Relaxed structures: amorphous SiO2/HfO2 with an oxide layer of 75% Ca and 25% Tm

Each slab has the added oxide between SiO2 below and HfO2 above. Learned potentials melted, quenched and relaxed it. DFT then relaxed only its middle, for up to 12 steps.

A slab (Ca6Hf24O105Si24Tm2), relaxed in r2SCAN:
161
Lattice="10.5 0 0 0 10.5 0 0 0 28" pbc="T T F"
O 6.786 10.088 5.035
O 9.535 0.22 5.24
O 4.285 0.281 5.228
O 1.712 0.873 5.163
O 4.627 8.132 5.294
O 4.343 5.45 5.541
O 7.779 2.079 5.594
O 3.583 2.873 5.587
O 2.183 6.984 5.609
Si 5.308 9.598 5.645
Si 8.001 0.454 5.772
Si 3.167 1.306 5.795
O 9.868 6.897 5.919
Si 0.483 0.132 5.974
Si 3.774 6.914 6.005
O 8.024 4.979 6.186
O 0.832 9.074 6.248
Si 4.42 4.039 6.369
Si 0.841 7.464 6.397
Si 7.532 3.424 6.518
O 5.934 3.531 6.576
Si 8.569 6.41 6.808
O 7.524 7.674 7.05
O 5.565 9.463 7.242
O 7.997 10.326 7.302
O 0.487 0.898 7.421
O 3.092 1.121 7.401
O 3.866 6.94 7.65
Si 7.041 9.083 7.804
O 8.294 2.97 7.869
O 3.903 4.361 7.883
O 1.005 6.893 7.921
O 9.058 6.115 8.319
Si 1.804 0.98 8.366
O 0.583 4.568 8.849
Si 3.947 5.738 8.757
Si 0.041 6.081 8.936
O 1.744 2.311 9.263
O 5.44 6.134 9.317
O 6.994 8.505 9.342
O 1.927 10.255 9.421
Si 8.331 3.074 9.464
Si 0.839 3.423 9.952
O 7.779 4.494 9.975
O 2.921 5.801 9.971
Si 6.039 7.407 10.149
O 7.438 1.902 10.186
O 9.798 2.831 10.191
O 10.415 6.564 10.46
O 5.157 0.679 10.74
O 4.913 8.409 10.73
O 5.593 3.557 10.951
Si 1.723 10.092 11.031
Si 6.059 1.974 11.151
O 1.585 4.039 11.248
Si 6.76 4.757 11.227
O 6.699 6.451 11.343
O 0.853 8.783 11.316
Si 2.596 5.315 11.51
Si 4.739 9.802 11.578
O 1.015 0.879 11.689
Si 0.404 7.319 11.825
O 3.132 9.932 11.823
Ca 8.758 2.164 12.277
O 1.742 6.488 12.31
O 3.835 5.237 12.478
O 6.591 1.741 12.645
O 7.46 4.359 12.613
O 9.9 7.366 13.045
O 5.385 9.644 13.026
O 9.568 0.166 13.277
Si 0.483 1.018 13.268
O 0.082 2.574 13.382
Ca 7.984 6.488 13.798
Ca 7.305 10.287 14.097
O 1.463 0.448 14.384
O 4.198 2.156 14.423
Tm 6.511 3.246 14.411
Tm 3.325 6.259 14.393
Ca 3.578 10.269 14.403
Ca 10.338 9.083 14.818
O 4.858 4.658 14.912
O 2.542 8.194 14.993
O 7.935 8.352 14.979
O 7.853 1.719 15.058
Si 3.744 3.493 15.147
O 2.354 4.43 15.058
O 7.979 4.708 15.137
Ca 10.054 3.655 15.187
O 6.391 10.142 16.644
O 3.617 3.089 16.783
O 6.349 3.11 16.756
O 1.109 6.497 16.801
O 3.621 6.453 16.78
O 6.374 6.599 16.787
O 1.107 10.008 16.848
O 8.958 10.087 16.801
O 3.617 10.177 16.777
O 1.098 2.988 16.88
O 8.905 6.59 16.901
O 8.91 3.114 17.034
Hf 7.585 8.325 16.99
Hf 7.621 1.348 17.059
Hf 7.578 4.913 17.147
Hf 2.324 8.263 17.066
Hf 2.2 1.223 17.263
Hf 2.22 4.837 17.276
Hf 4.993 6.611 18.326
Hf 5.011 10.099 18.29
Hf 5.024 3.091 18.384
Hf 10.193 6.575 18.408
Hf 10.178 9.997 18.407
Hf 10.216 3.015 18.496
O 6.076 8.383 18.503
O 6.088 1.341 18.552
O 6.055 4.838 18.609
O 0.845 8.27 18.578
O 0.849 1.241 18.711
O 0.805 4.795 18.685
O 3.573 8.313 18.729
O 8.818 1.287 18.827
O 3.532 1.37 18.793
O 3.534 4.779 18.822
O 8.797 8.348 18.802
O 8.791 4.855 18.866
O 4.692 3.076 20.507
O 9.943 3.072 20.503
O 4.693 6.574 20.506
O 9.942 6.571 20.504
O 4.692 10.073 20.506
O 9.942 10.07 20.504
O 2.164 3.072 20.702
O 7.415 3.071 20.701
O 2.164 6.573 20.701
O 7.413 6.571 20.699
O 2.164 10.073 20.701
O 7.413 10.072 20.699
Hf 3.276 1.323 20.99
Hf 8.527 1.321 20.986
Hf 3.277 4.824 20.99
Hf 8.528 4.821 20.986
Hf 3.278 8.323 20.989
Hf 8.527 8.322 20.986
Hf 0.69 3.071 22.09
Hf 5.942 3.071 22.091
Hf 0.689 6.571 22.089
Hf 5.94 6.571 22.09
Hf 0.691 10.07 22.09
Hf 5.941 10.071 22.091
O 1.835 1.321 22.514
O 4.643 1.325 22.464
O 7.085 1.321 22.512
O 9.892 1.324 22.461
O 1.834 4.822 22.512
O 4.643 4.828 22.465
O 7.085 4.82 22.512
O 9.893 4.823 22.462
O 1.835 8.322 22.513
O 4.644 8.324 22.465
O 7.086 8.321 22.509
O 9.893 8.322 22.461

A slab (Ca6Hf24O105Si24Tm2), relaxed in r2SCAN:
161
Lattice="10.5 0 0 0 10.5 0 0 0 29" pbc="T T F"
O 9.969 1.146 5.548
O 10.209 9.089 5.461
O 5.078 9.391 5.526
O 7.659 10.104 5.451
O 5.818 1.536 5.566
O 4.571 6.675 5.642
O 2.568 8.235 5.661
O 1.618 2.688 5.811
Si 6.171 0 6.027
O 4.926 4.071 6.013
Si 9.177 10.267 5.981
O 2.42 5.132 6.053
Si 4.148 8.184 6.115
O 7.561 3.459 6.2
Si 1.2 8.951 6.175
O 1.77 10.483 6.187
Si 0.911 1.338 6.317
Si 6.017 2.934 6.405
Si 4.015 5.354 6.43
Si 1.333 4.062 6.646
O 10.188 4.301 6.653
Si 8.727 3.839 7.29
O 0.701 8.116 7.479
O 9.097 10.41 7.621
O 6.209 0.022 7.657
O 4.386 8.223 7.738
O 0.667 1.459 7.917
O 5.759 2.565 7.976
O 4.184 5.686 8.039
O 1.819 3.884 8.168
O 8.077 5.046 8.151
O 8.884 2.545 8.263
Si 9.695 1.157 8.507
Si 5.887 1.155 8.767
Si 4.749 7.035 8.798
O 1.428 6.263 9.038
O 6.361 6.863 9.008
Si 0.97 7.788 9.014
Si 7.269 5.62 9.398
Si 1.466 4.694 9.53
O 4.572 1.023 9.701
O 10.018 7.983 9.705
O 7.134 0.958 9.844
O 9.658 0.617 10.021
O 1.997 8.664 9.956
O 6.391 4.532 10.181
O 0.174 4.298 10.332
O 4.185 7.107 10.302
O 2.846 4.641 10.436
O 8.214 6.311 10.526
Si 8.264 0.296 10.824
Si 8.943 7.745 10.838
O 8.014 9.094 10.959
Si 3.415 5.921 11.194
Si 4.441 1.305 11.339
Si 2.132 8.429 11.583
O 5.211 2.787 11.653
Si 5.795 4.271 11.682
O 2.193 6.769 11.836
O 2.997 1.401 11.94
Ca 9.326 4.689 11.96
O 5.489 0.312 12.085
O 4.651 5.391 12.119
O 0.736 9.012 12.204
O 8.444 0.903 12.291
O 9.518 7.188 12.283
Ca 5.599 8.687 12.288
O 3.33 8.907 12.545
O 6.989 4.362 12.751
Si 10.301 8.234 13.293
Ca 6.635 1.883 13.377
O 9.116 9.166 13.862
Ca 2.534 1.94 14.008
O 6.623 7.803 14.097
Tm 9.817 0.784 14.172
O 0.391 2.827 14.21
O 9.363 5.018 14.202
O 0.749 7.635 14.422
O 1.267 0.143 14.463
Ca 7.189 5.724 14.624
Tm 2.555 9.006 14.646
O 8.399 2.494 14.679
O 4.799 2.119 14.774
Si 9.596 3.543 14.858
O 6.387 0.043 15.093
Hf 7.652 8.956 15.318
Si 5.128 0.878 15.713
O 3.405 7.366 15.748
Ca 0.169 6.083 15.886
O 3.808 10.398 15.865
O 8.515 7.19 16.067
O 9.036 10.427 16.089
O 9.75 3.943 16.439
O 5.331 1.188 17.324
O 1.717 5.773 17.516
Hf 3.147 7.259 17.614
O 7.206 9.007 17.591
O 2.358 1.723 17.715
O 7.203 5.302 17.742
O 1.985 9.073 17.654
O 7.897 1.977 17.944
Hf 3.528 0.136 17.983
Hf 8.711 0.072 18.005
Hf 8.28 7.147 18.055
Hf 8.698 3.845 18.151
O 4.478 8.766 18.23
O 9.669 5.819 18.581
O 9.601 8.606 18.607
O 4.465 6.202 18.653
O 10.393 0.506 18.944
O 5.005 3.457 19.129
O 10.374 3.457 19.12
Hf 6.157 1.914 19.21
Hf 1.286 2.013 19.291
Hf 1.037 5.293 19.293
Hf 0.898 9.106 19.321
Hf 5.889 5.175 19.355
Hf 6.022 9.108 19.367
O 4.895 0.344 19.601
O 1.84 7.242 19.746
O 7.072 7.242 19.738
O 2.252 0.139 19.829
O 7.458 0.098 19.757
O 7.485 3.681 19.857
O 2.242 3.76 19.866
O 0.954 1.942 21.46
O 6.204 1.945 21.465
O 0.959 5.445 21.463
O 6.207 5.443 21.464
O 0.957 8.947 21.463
O 6.207 8.946 21.465
O 3.482 1.944 21.663
O 8.733 1.943 21.66
O 3.486 5.442 21.661
O 8.735 5.444 21.658
O 3.485 8.944 21.661
O 8.734 8.944 21.667
Hf 2.372 0.193 21.946
Hf 7.622 0.194 21.95
Hf 2.372 3.694 21.947
Hf 7.621 3.693 21.947
Hf 2.374 7.194 21.947
Hf 7.623 7.193 21.949
Hf 10.209 1.942 23.048
Hf 10.208 5.442 23.048
Hf 4.959 8.944 23.05
Hf 4.957 1.943 23.052
Hf 4.96 5.442 23.051
Hf 10.211 8.943 23.052
O 1.007 0.194 23.42
O 6.255 0.195 23.422
O 1.004 3.693 23.418
O 6.255 3.692 23.421
O 1.006 7.195 23.419
O 6.256 7.192 23.421
O 3.814 0.194 23.474
O 9.065 0.195 23.476
O 3.813 3.694 23.476
O 9.063 3.694 23.471
O 3.815 7.194 23.473
O 9.065 7.191 23.475

A slab (Ca6Hf24O105Si24Tm2), relaxed in r2SCAN:
161
Lattice="10.5 0 0 0 10.5 0 0 0 29" pbc="T T F"
O 7.376 3.233 5.13
O 6.539 0.26 5.538
Si 7.037 1.801 5.915
O 9.09 5.178 6.03
O 6.461 5.6 6.084
Si 7.638 4.477 6.17
O 8.537 1.467 6.442
O 4.227 7.091 6.543
O 10.352 9.984 6.499
O 6.605 8.215 6.602
O 0.634 2.072 6.723
O 5.668 2.308 6.654
O 10.481 7.232 6.758
Si 6.073 9.755 6.754
Si 5.798 6.813 6.913
O 4.453 9.65 6.891
Si 9.944 0.983 7.029
O 2.06 8.692 7.025
O 3.15 3.108 7.12
O 0.946 4.693 7.131
Si 10.15 5.696 7.155
Si 0.469 8.68 7.275
Si 3.575 8.362 7.361
Si 1.544 3.213 7.461
O 7.687 3.846 7.668
Si 4.573 2.698 7.78
O 6.627 10.364 8.17
O 5.784 6.479 8.52
O 9.738 0.863 8.63
O 9.519 5.755 8.648
O 4.537 1.378 8.736
O 5.279 3.87 8.695
O 0.088 8.867 8.857
O 1.504 2.949 9.048
O 3.736 7.984 8.95
Si 6.876 3.673 9.053
Si 5.978 0.838 9.302
O 7.008 2.09 9.452
O 1.659 0.373 9.616
Si 0.138 10.373 9.598
Si 4.907 7.147 9.728
Ca 8.431 8.263 10.003
O 7.495 4.719 10.119
Si 1.932 1.892 10.23
Si 9.066 5.276 10.165
O 6.07 8.126 10.401
O 9.885 3.991 10.625
O 5.535 0.145 10.652
O 4.356 6.14 10.816
O 3.338 2.05 10.905
O 9.856 10.027 10.982
O 9.093 6.554 11.106
O 0.795 1.951 11.368
Si 5.975 9.37 11.505
O 8.772 1.815 11.681
O 1.84 6.51 11.735
O 7.581 9.698 11.711
Si 10.04 2.857 11.766
O 5.496 3.116 11.938
Si 3.212 5.824 12.006
Si 8.81 0.249 12.121
O 3.102 4.224 12.215
Si 3.952 2.799 12.261
O 5.027 9.022 12.681
Ca 0.17 7.119 13.014
Tm 6.612 4.456 13.084
O 10.382 3.556 13.164
O 4.03 6.299 13.4
O 3.599 1.995 13.596
O 9.034 0.165 13.662
O 6.825 6.63 13.797
O 8.006 3.37 14.136
O 1.17 8.634 14.054
O 9.254 5.64 14.37
Si 9.441 3.96 14.488
Hf 5.086 8.127 14.514
O 5.27 4.209 14.582
O 8.944 8.109 14.746
Si 4.186 5.341 14.795
Si 8.077 6.761 14.826
O 6.53 9.258 15.067
Ca 4.934 0.845 15.188
Ca 1.981 2.8 15.207
O 3.685 9.242 15.34
O 2.82 4.846 15.425
Hf 8.456 9.973 15.49
O 10.343 3.662 15.745
O 4.692 6.554 15.801
Hf 1.7 9.005 15.803
O 10.427 10.358 16.139
O 7.216 0.933 16.267
O 7.639 6.49 16.347
O 3.246 1.429 16.481
O 1.565 7.283 16.774
Ca 10.315 5.646 17.183
Tm 3.201 5.97 17.421
O 8.497 9.631 17.773
O 5.142 4.812 17.919
O 1.726 9.795 17.896
O 1.651 4.633 17.954
O 8.404 4.551 17.963
Hf 6.863 5.789 18.04
Hf 10.41 0.312 18.147
O 5.111 10.312 18.059
Hf 7.033 0.659 18.223
Hf 3.157 0.695 18.279
O 1.225 1.743 18.617
O 8.922 1.63 18.683
O 3.803 7.492 18.819
O 9.848 7.165 18.955
O 6.525 2.356 19.143
O 6.771 7.503 19.078
O 3.565 2.323 19.367
Ca 1.564 8.129 19.437
Hf 8.479 3.392 19.528
Hf 1.698 3.505 19.51
Hf 8.596 8.477 19.527
Hf 5.039 8.814 19.52
Hf 5.015 3.658 19.584
O 10.219 9.799 19.912
O 10.31 4.19 20.004
O 6.842 4.76 20.02
O 3.413 9.934 20.048
O 6.903 9.948 19.995
O 3.314 4.758 20.069
O 1.583 3.444 21.671
O 5.077 3.445 21.67
O 8.58 3.45 21.665
O 1.577 8.696 21.668
O 5.086 8.697 21.666
O 8.576 8.698 21.669
O 1.579 0.72 21.868
O 5.082 0.721 21.862
O 8.58 0.726 21.853
O 1.582 5.97 21.864
O 5.08 5.972 21.86
O 8.579 5.973 21.861
Hf 3.331 4.855 22.156
Hf 6.829 4.857 22.151
Hf 10.329 4.859 22.151
Hf 3.329 10.108 22.151
Hf 6.832 10.105 22.151
Hf 10.327 10.108 22.152
Hf 8.58 2.192 23.247
Hf 1.58 2.193 23.256
Hf 5.082 2.19 23.253
Hf 1.58 7.442 23.251
Hf 5.081 7.442 23.251
Hf 8.579 7.442 23.252
O 3.329 3.483 23.63
O 6.828 3.482 23.621
O 10.328 3.485 23.623
O 3.33 8.735 23.62
O 6.829 8.734 23.627
O 10.325 8.735 23.624
O 3.332 1.042 23.679
O 6.834 1.041 23.676
O 10.325 1.044 23.678
O 3.332 6.294 23.679
O 6.828 6.291 23.678
O 10.33 6.293 23.677

A slab (Ca6Hf24O105Si24Tm2), relaxed in r2SCAN:
161
Lattice="10.5 0 0 0 10.5 0 0 0 29" pbc="T T F"
O 6.931 1.698 5.381
O 6.355 4.455 5.611
O 7.755 9.486 5.605
O 8.863 3.273 5.73
O 6.727 7.056 5.88
Si 7.271 3.165 6.025
O 9.401 7.14 5.968
Si 6.895 0.259 6.183
O 0.881 2.665 6.218
O 5.298 10.439 6.185
O 4.234 6.1 6.295
Si 8.002 7.991 6.267
Si 5.842 5.8 6.426
O 1.516 6.285 6.434
O 3.029 1.208 6.803
O 3.01 3.944 6.825
Si 10.006 3.238 6.867
Si 2.876 5.554 7.019
Si 10.464 6.344 6.974
Si 2.219 2.569 7.137
O 10.113 4.796 7.313
Si 4.367 0.51 7.389
O 7.133 3.147 7.638
O 7.339 0.576 7.742
O 8.03 8.326 7.852
O 6.109 5.636 8.013
O 9.803 2.257 8.186
O 5.075 1.674 8.291
O 10.271 7.116 8.398
O 4.183 9.731 8.351
Si 6.678 1.872 8.508
O 2.779 5.827 8.619
O 1.797 2.549 8.717
Si 8.895 7.682 9.057
Si 0.342 2.85 9.385
Si 6.287 6.205 9.518
O 5.383 7.551 9.607
Si 5.003 9.149 9.739
O 0.523 4.453 9.792
O 7.911 6.545 9.767
O 6.699 2.204 10.038
Si 2.009 5.288 9.966
O 6.502 9.846 10.003
O 9.061 8.881 10.128
Ca 4.472 2.773 10.314
O 5.804 5.035 10.569
O 0.208 2.017 10.732
O 1.744 6.684 10.747
O 2.873 4.289 10.851
Si 7.866 9.745 10.889
O 4.034 9.446 10.958
O 8.62 0.568 11.476
Si 9.992 1.255 11.992
O 7.849 4.169 12.047
O 3.196 1.795 12.054
Si 6.32 4.443 12.069
O 7.469 8.86 12.166
Ca 9.291 5.715 12.399
Si 2.033 6.809 12.354
Tm 2.87 10.152 12.535
O 0.571 0.242 12.621
O 5.255 3.241 12.596
Ca 1.701 3.517 12.663
O 3.637 6.764 12.737
O 1.601 8.3 12.762
O 9.885 2.535 13.035
O 1.124 5.652 13.002
O 6.009 5.686 13.075
Si 4.236 2.105 13.305
O 4.801 0.667 13.696
Si 4.941 6.71 13.667
Si 7.431 8.477 13.721
O 8.702 7.46 13.902
O 5.808 8.1 13.907
Tm 0.317 9.03 14.299
O 3.176 2.643 14.488
Si 9.461 3.121 14.543
O 9.266 4.726 14.458
O 2.36 10.116 14.72
O 7.628 9.684 14.773
O 8.24 2.301 15.181
O 4.501 6.354 15.189
O 10.373 0.269 15.442
O 0.364 2.919 15.382
Hf 1.592 1.297 15.494
Ca 5.247 9.996 15.591
O 7.081 6.327 15.774
Hf 9.054 6.242 15.883
O 0.011 7.692 15.883
Hf 8.404 0.451 16.224
Si 5.628 6.63 16.373
O 6.58 0.632 17.01
Ca 3.609 3.914 16.957
O 5.515 8.113 17.025
O 9.173 4.6 17.227
Ca 7.218 3.308 17.261
O 1.869 1.637 17.389
O 5.267 5.5 17.437
O 1.595 4.395 17.566
O 8.993 1.853 17.704
O 8.905 7.052 17.75
O 5.177 2.688 17.759
O 9.108 9.782 17.758
O 1.82 7.079 17.866
Hf 0.082 3.234 17.975
Hf 0.178 8.177 17.977
O 4.14 10.102 18.681
O 1.051 9.657 18.936
Hf 5.445 1.198 19.001
Hf 5.477 8.565 19.041
O 7.178 4.559 19.229
Hf 1.783 5.668 19.19
Hf 8.655 0.552 19.297
Hf 2.097 0.724 19.255
O 3.525 4.647 19.344
Hf 8.772 5.748 19.256
O 6.871 9.967 19.418
O 10.46 4.544 19.508
Hf 5.336 5.365 19.468
O 0.275 1.81 19.627
O 7.243 1.951 19.722
O 6.912 7.121 19.693
O 4.092 7.239 19.711
O 3.678 1.894 19.819
O 0.034 7.132 19.751
O 1.923 0.741 21.384
O 5.426 0.742 21.384
O 8.921 0.735 21.381
O 1.918 5.99 21.382
O 5.424 5.992 21.379
O 8.927 5.985 21.38
O 1.924 3.266 21.573
O 5.423 3.268 21.57
O 8.923 3.261 21.576
O 1.924 8.516 21.573
O 5.423 8.518 21.571
O 8.925 8.512 21.573
Hf 0.174 2.147 21.865
Hf 7.172 2.148 21.866
Hf 3.673 2.151 21.865
Hf 0.173 7.396 21.866
Hf 3.672 7.402 21.862
Hf 7.172 7.399 21.861
Hf 1.923 4.734 22.964
Hf 5.423 4.735 22.961
Hf 8.924 4.733 22.964
Hf 1.924 9.983 22.965
Hf 5.424 9.984 22.964
Hf 8.923 9.982 22.964
O 0.171 0.773 23.336
O 3.674 0.775 23.336
O 7.174 0.775 23.34
O 0.171 6.024 23.341
O 3.672 6.026 23.332
O 7.173 6.026 23.332
O 0.175 3.582 23.391
O 3.674 3.585 23.39
O 7.17 3.585 23.391
O 0.174 8.832 23.392
O 3.675 8.834 23.392
O 7.172 8.833 23.387

A slab (Ca6Hf24O105Si24Tm2), relaxed in r2SCAN:
161
Lattice="10.5 0 0 0 10.5 0 0 0 29" pbc="T T F"
O 0.493 5.216 5.31
O 2.573 7.153 5.497
O 10.473 7.84 5.752
O 10.097 2.412 5.913
Si 1.056 6.641 5.935
O 5.292 7.533 6.017
O 3.752 9.564 6.05
O 7.954 8.522 6.163
Si 0.107 3.94 6.302
Si 3.743 7.962 6.35
O 7.368 5.939 6.377
O 5.491 1.182 6.516
Si 6.806 7.455 6.633
O 10.063 10.273 6.64
Si 9.496 8.738 6.705
O 2.925 1.389 6.788
Si 4.159 0.345 6.942
O 8.011 1.134 7.05
Si 9.605 1.288 7.021
O 1.523 3.655 7.006
O 6.892 3.44 7.17
O 9.396 4.462 7.239
Si 6.64 1.864 7.447
Si 7.82 4.749 7.403
O 1.114 6.364 7.527
Si 2.595 2.684 7.679
O 3.295 7.754 7.914
O 3.906 3.559 7.998
O 6.683 7.696 8.245
O 9.544 8.254 8.266
O 10.08 1.79 8.515
O 5.128 5.672 8.466
O 4.412 10.347 8.478
Si 2.109 6.927 8.659
O 7.615 5.301 8.921
O 6.284 1.548 9.012
O 2.072 2.208 9.115
Si 4.027 4.717 9.119
Si 6.416 6.373 9.129
O 2.672 5.606 9.384
O 0.574 10.21 9.371
Si 10.479 8.721 9.537
Si 0.71 1.318 9.576
O 1.3 7.792 9.715
Si 4.218 10.481 10.137
O 4.379 4.165 10.534
Si 6.198 1.878 10.567
O 4.577 1.529 10.709
O 6.142 6.176 10.749
O 5.229 9.439 10.848
O 2.791 10.291 10.896
O 6.748 3.318 11.003
O 9.725 8.521 10.951
O 0.696 1.693 11.136
O 6.912 0.716 11.41
Ca 2.877 2.957 11.386
Si 6.362 4.765 11.689
Ca 3.849 8.37 12.323
Si 6.183 10.061 12.396
Si 10.264 8.529 12.492
Tm 1.549 0.381 12.552
O 7.61 5.207 12.597
O 6.704 8.562 12.718
O 1.383 8.661 12.694
O 5.206 4.362 12.852
O 9.794 10.05 13.029
O 4.787 10.432 13.193
O 3.456 6.379 13.313
O 9.743 7.311 13.375
O 2.496 2.059 13.552
O 7.212 0.398 13.727
Tm 7.493 6.899 13.77
Ca 1.261 6.222 13.914
Si 4.481 5.324 13.996
Si 8.628 10.364 14.184
Ca 5.527 1.867 14.326
O 0.862 4.062 14.279
Si 2.172 3.224 14.703
O 3.551 4.175 14.752
O 5.646 6.051 14.848
O 9.429 0.991 15.115
O 8.475 9.005 15.051
O 8.458 6.152 15.609
Ca 9.15 3.915 15.683
O 6.968 2.518 15.847
O 0.756 6.546 16.052
O 2.039 2.606 16.176
Hf 9.543 7.699 16.227
O 0.223 9.63 16.54
Si 9.73 0.411 16.602
Ca 6.586 5.98 17.142
O 8.341 0.228 17.461
O 8.065 7.917 17.648
O 10.388 1.438 17.652
O 5.325 4.043 17.723
O 0.101 4.203 17.749
O 8.032 4.163 17.661
Hf 6.693 2.613 17.764
O 5.447 8.028 17.775
O 5.594 0.69 17.884
O 2.462 0.604 17.984
Hf 1.215 5.953 17.96
Hf 1.585 2.619 18.126
O 0.023 7.708 18.113
Hf 6.756 9.496 18.213
O 2.613 4.576 18.334
O 2.614 7.477 18.254
Hf 1.583 9.316 18.354
Hf 9.217 4.211 19.327
Hf 4.101 0.74 19.372
O 8.12 2.361 19.397
Hf 4.282 4.11 19.404
Hf 4.292 7.817 19.378
Hf 9.329 0.809 19.47
Hf 9.081 7.608 19.517
O 3.007 2.448 19.568
O 8.124 5.928 19.588
O 3.055 9.461 19.73
O 8.16 9.512 19.72
O 0.229 5.909 19.826
O 5.055 5.988 19.826
O 0.29 9.705 19.797
O 0.209 2.48 19.87
O 5.478 2.46 19.856
O 5.534 9.489 19.887
O 4.303 0.742 21.532
O 9.554 0.739 21.528
O 4.303 4.245 21.534
O 9.555 4.24 21.524
O 4.303 7.741 21.535
O 9.552 7.739 21.525
O 1.583 0.738 21.732
O 6.833 0.738 21.718
O 1.585 4.237 21.728
O 6.834 4.238 21.72
O 1.584 7.74 21.73
O 6.83 7.736 21.726
Hf 0.471 2.487 22.014
Hf 5.718 2.487 22.01
Hf 0.471 5.988 22.01
Hf 5.716 5.986 22.017
Hf 0.47 9.487 22.013
Hf 5.718 9.488 22.012
Hf 3.057 0.738 23.12
Hf 8.304 0.736 23.11
Hf 3.056 4.238 23.121
Hf 8.306 4.235 23.109
Hf 3.056 7.738 23.122
Hf 8.307 7.734 23.111
O 1.911 2.488 23.545
O 4.353 2.491 23.486
O 7.16 2.485 23.533
O 9.602 2.49 23.484
O 1.91 5.989 23.541
O 4.353 5.989 23.496
O 7.161 5.984 23.539
O 9.602 5.985 23.481
O 1.912 9.489 23.544
O 4.355 9.49 23.491
O 7.162 9.489 23.534
O 9.603 9.484 23.484

A slab (Ca6Hf24O105Si24Tm2), relaxed in r2SCAN:
161
Lattice="10.5 0 0 0 10.5 0 0 0 29" pbc="T T F"
O 1.396 0.926 5.416
O 4.021 1.155 5.458
O 2.792 8.955 5.463
O 6.609 2.054 5.612
O 0.823 3.657 5.722
Si 2.76 0.124 5.877
O 9.337 1.757 5.864
O 4.261 6.503 5.913
O 4.731 3.863 5.987
Si 0.438 2.083 6.106
Si 5.057 2.26 6.144
O 1.676 6.366 6.311
Si 2.963 7.455 6.294
O 9.622 5.495 6.523
Si 7.914 2.068 6.617
Si 0.707 5.04 6.66
Si 5.08 5.308 6.712
O 6.716 5.609 6.724
O 8.079 3.522 7.321
Si 8.201 5.135 7.293
O 2.84 0.066 7.496
O 0.707 1.94 7.688
O 7.493 1.018 7.807
O 5.08 1.998 7.757
O 3.342 8.028 7.771
O 5.368 9.921 8.071
O 1.086 4.467 8.172
O 4.499 5.243 8.241
Si 3.788 9.513 8.264
Si 6.01 0.874 8.486
O 8.447 5.785 8.75
Si 0.792 3.009 8.891
O 10.007 2.553 9.833
Si 4.642 5.492 9.802
O 8.138 8.068 9.8
O 6.069 6.229 9.921
O 3.688 9.36 9.894
O 6.306 1.24 10.018
O 2.004 3.128 9.963
Si 7.71 6.508 10
O 3.688 1.304 10.201
O 4.604 3.905 10.281
Si 3.414 2.803 10.644
O 9.13 10.486 10.583
Ca 6.999 3.508 10.702
O 3.574 6.247 10.756
Si 9.577 1.515 11.05
Si 8.912 8.891 10.987
Si 3.726 10.446 11.115
O 8.045 5.748 11.344
O 10.347 8.156 11.277
O 2.289 10.22 11.834
O 8.345 2.181 11.851
Ca 6.911 0.292 12.054
O 0.298 1.333 12.087
O 7.929 8.814 12.245
O 4.769 0.031 12.316
O 3.409 2.83 12.268
Si 3.391 6.591 12.342
O 1.933 7.226 12.64
O 5.949 3.759 12.7
Si 0.463 7.934 12.764
Si 1.239 0.279 12.877
O 4.632 7.525 12.86
Ca 7.174 6.831 13.122
Si 4.422 3.738 13.186
O 3.568 5.202 13.226
O 0.438 9.44 13.436
O 9.988 7.059 13.697
Ca 7.826 2.962 14.079
O 8.303 5.11 14.159
O 1.635 0.962 14.272
O 8.309 0.699 14.437
Si 4.695 8.067 14.473
Ca 3.88 0.728 14.717
O 4.347 3.256 14.713
O 6.189 8.763 14.707
Si 9.438 6.005 14.822
O 3.52 9.041 14.827
O 0.289 5.145 15.215
O 4.801 6.651 15.297
Tm 10.304 0.535 15.424
O 9.664 2.702 15.687
O 5.856 1.153 15.81
Tm 3.494 4.926 15.77
Hf 7.299 10.143 15.777
O 1.851 3.333 16.113
Si 0.303 3.789 16.077
O 8.777 6.756 16.067
O 9.194 9.425 16.125
Ca 5.4 7.57 17.406
O 7.681 0.946 17.489
O 3.744 1.138 17.484
O 3.353 6.162 17.524
O 0.381 1.324 17.586
Hf 5.649 2.149 17.552
O 4.099 3.676 17.552
Hf 9.309 7.953 17.595
O 7.258 8.845 17.599
O 7.293 3.534 17.701
O 10.479 3.979 17.677
O 0.43 6.617 17.733
O 0.605 9.094 17.733
O 3.685 8.894 17.8
Hf 2.253 2.346 17.987
Hf 9.046 2.378 18.105
Hf 2.103 7.669 18.243
O 5.655 6.058 18.966
O 8.796 6.199 19.003
O 5.683 0.923 19.113
Hf 3.874 5.007 19.212
Hf 7.339 10.117 19.223
Hf 3.916 10.239 19.21
Hf 7.218 4.888 19.277
Hf 0.168 5.293 19.258
Hf 0.391 10.378 19.276
O 2.141 0.944 19.459
O 9.129 0.981 19.53
O 2.14 3.666 19.512
O 9.135 8.93 19.564
O 5.53 3.644 19.745
O 9.083 3.692 19.716
O 2.05 6.215 19.678
O 5.608 9.005 19.745
O 2.08 8.962 19.805
O 0.335 4.83 21.358
O 3.838 4.828 21.359
O 7.332 4.83 21.359
O 0.331 10.079 21.358
O 3.84 10.079 21.36
O 7.33 10.08 21.361
O 0.335 2.299 21.547
O 3.837 2.298 21.549
O 7.339 2.299 21.551
O 3.834 7.55 21.558
O 7.329 7.548 21.56
O 0.331 7.55 21.561
Hf 2.086 3.413 21.836
Hf 5.587 3.416 21.836
Hf 9.086 3.414 21.837
Hf 2.082 8.661 21.843
Hf 5.582 8.666 21.848
Hf 9.079 8.662 21.845
Hf 0.333 0.826 22.941
Hf 3.835 0.827 22.943
Hf 7.335 0.828 22.945
Hf 0.331 6.073 22.948
Hf 3.833 6.074 22.948
Hf 7.329 6.074 22.949
O 2.082 4.774 23.314
O 5.584 4.776 23.318
O 9.083 4.776 23.316
O 2.083 10.027 23.314
O 5.583 10.031 23.324
O 9.08 10.028 23.317
O 2.083 1.969 23.361
O 5.585 1.974 23.362
O 9.087 1.972 23.367
O 2.082 7.217 23.37
O 5.58 7.22 23.377
O 9.079 7.218 23.372
